Relaxed crystal structures

Cd(VO)2(PO4)2 (P21/c), relaxed in r2SCAN+U:
{"group": "P2_1/c", "cell": {"a": 5.179, "b": 7.963, "c": 17.224, "beta": 92.83}, "sites": [["Cd", "4e", 0.0944, 0.2239, 0.1829], ["V", "4e", 0.1583, 0.6258, 0.569], ["V", "4e", 0.457, 0.0332, 0.3518], ["P", "4e", 0.3348, 0.0628, 0.8151], ["P", "4e", 0.3595, 0.2323, 0.5154], ["O", "4e", 0.0949, 0.0109, 0.8596], ["O", "4e", 0.1353, 0.1371, 0.0111], ["O", "4e", 0.2051, 0.6951, 0.1103], ["O", "4e", 0.2321, 0.5926, 0.8171], ["O", "4e", 0.3016, 0.5203, 0.2352], ["O", "4e", 0.3225, 0.2452, 0.3002], ["O", "4e", 0.3257, 0.106, 0.4496], ["O", "4e", 0.3278, 0.1437, 0.5951], ["O", "4e", 0.3828, 0.6771, 0.4847], ["O", "4e", 0.4141, 0.5078, 0.642]]}

HfV3O9 (Cc), relaxed in r2SCAN+U:
{"group": "Cc", "cell": {"a": 10.125, "b": 8.724, "c": 8.848, "beta": 114.63}, "sites": [["Hf", "4a", 0, 0.8488, 0], ["V", "4a", 0.0059, 0.483, 0.0486], ["V", "4a", 0.3206, 0.6675, 0.0485], ["V", "4a", 0.6761, 0.6712, 0.9526], ["O", "4a", 0.0266, 0.4894, 0.2354], ["O", "4a", 0.1414, 0.6604, 0.0406], ["O", "4a", 0.8574, 0.6613, -0.0352], ["O", "4a", 0.1548, 0.0119, 0.0505], ["O", "4a", 0.8437, 0.0091, -0.049], ["O", "4a", 0.1444, 0.3289, 0.0419], ["O", "4a", 0.8527, 0.3268, -0.0392], ["O", "4a", 0.4439, 0.6608, 0.2479], ["O", "4a", 0.5543, 0.6628, 0.7526]]}
